Relaxed structures: F-43m AlP(110) on I-42d ZnGeAs2(110)

2 cells of AlP(110) on 1 of ZnGeAs2(110), with [1-1-2] along [1-11]; the film is strained by +3.5% and +2.2% in the plane and −1.2% along its normal. The learned potential PET-MAD placed the film on the substrate, for up to three pairs of terminations. DFT then relaxed up to 6 Å on each side of the interface, with the rest of the substrate held and the rest of the film rigid, and the same atoms of each slab alone.

The strained slab of F-43m AlP(110) alone (20 Al and 20 P atoms), relaxed in r2SCAN+rVV10:
40
Lattice="6.8673 0 0 -2.2105 6.5018 0 0 0 30.72" pbc="T T F"
P 5.853 0.72 6.653
P 1.314 3.97 6.652
Al -0.725 2.971 7.229
Al 1.605 6.222 7.23
Al 2.388 3.207 8.617
Al -2.15 6.458 8.615
P 2.326 0.791 8.686
P 4.653 4.043 8.686
P 5.782 0.776 10.58
Al -1.039 3.202 10.612
P 1.243 4.028 10.579
Al 1.29 6.454 10.612
P 2.326 0.79 12.498
Al 2.382 3.208 12.498
P 4.655 4.04 12.498
Al -2.157 6.459 12.498
P 5.76 0.79 14.405
Al -1.052 3.208 14.405
P 1.221 4.04 14.405
Al 1.277 6.459 14.405
P 2.326 0.79 16.313
Al 2.382 3.208 16.312
P 4.655 4.04 16.313
Al -2.157 6.459 16.312
P 5.76 0.79 18.22
Al -1.052 3.208 18.22
P 1.221 4.04 18.22
Al 1.277 6.459 18.22
P 2.349 0.776 20.137
Al 2.393 3.203 20.108
P 4.677 4.027 20.137
Al -2.145 6.454 20.108
P 5.761 0.79 22.036
P 1.222 4.041 22.036
Al -1.047 3.207 22.101
Al 1.282 6.458 22.101
Al 2.714 2.974 23.492
Al -1.825 6.225 23.492
P 2.426 0.721 24.068
P 4.754 3.972 24.068
